Relaxed crystal structures

K2PdTe2 (Immm), relaxed in PBE:
{"group": "Immm", "cell": {"a": 4.063, "b": 7.938, "c": 10.456}, "sites": [["Pd", "2a", 0, 0, 0], ["Te", "4h", 0, 0.2796, 0.5], ["K", "4j", 0.5, 0, 0.2975]]}

KLaTe2 (R-3m), relaxed in PBE:
{"group": "R-3m", "cell": {"a": 4.723, "c": 24.655}, "sites": [["K", "3a", 0, 0, 0], ["La", "3b", 0, 0, 0.5], ["Te", "6c", 0, 0, 0.2386]]}

K2LaAuTe3 (P63/mmc), relaxed in PBE:
{"group": "P6_3/mmc", "cell": {"a": 4.74, "c": 26.465}, "sites": [["La", "2a", 0, 0, 0], ["Te", "2b", 0, 0, 0.25], ["Au", "2c", "1/3", "2/3", 0.25], ["Te", "4f", "1/3", "2/3", 0.0667], ["K", "4f", "1/3", "2/3", 0.6549]]}

K2YAuTe3 (P63/mmc), relaxed in PBE:
{"group": "P6_3/mmc", "cell": {"a": 4.651, "c": 26.272}, "sites": [["Y", "2a", 0, 0, 0], ["Te", "2b", 0, 0, 0.25], ["Au", "2c", "1/3", "2/3", 0.25], ["Te", "4f", "1/3", "2/3", 0.0628], ["K", "4f", "1/3", "2/3", 0.6531]]}

K3Li2AuTe3 (P63/mmc), relaxed in PBE:
{"group": "P6_3/mmc", "cell": {"a": 4.759, "c": 29.542}, "sites": [["K", "2a", 0, 0, 0], ["K", "4e", 0, 0, 0.1654], ["Au", "2c", "1/3", "2/3", 0.25], ["Te", "2d", "1/3", "2/3", 0.75], ["Te", "4f", "1/3", "2/3", 0.0822], ["Li", "4f", "1/3", "2/3", 0.5817]]}

K3Cu2AuTe3 (P63/mmc), relaxed in PBE:
{"group": "P6_3/mmc", "cell": {"a": 4.596, "c": 30.484}, "sites": [["K", "2a", 0, 0, 0], ["K", "4e", 0, 0, 0.1658], ["Au", "2c", "1/3", "2/3", 0.25], ["Te", "2d", "1/3", "2/3", 0.75], ["Te", "4f", "1/3", "2/3", 0.0828], ["Cu", "4f", "1/3", "2/3", 0.5828]]}
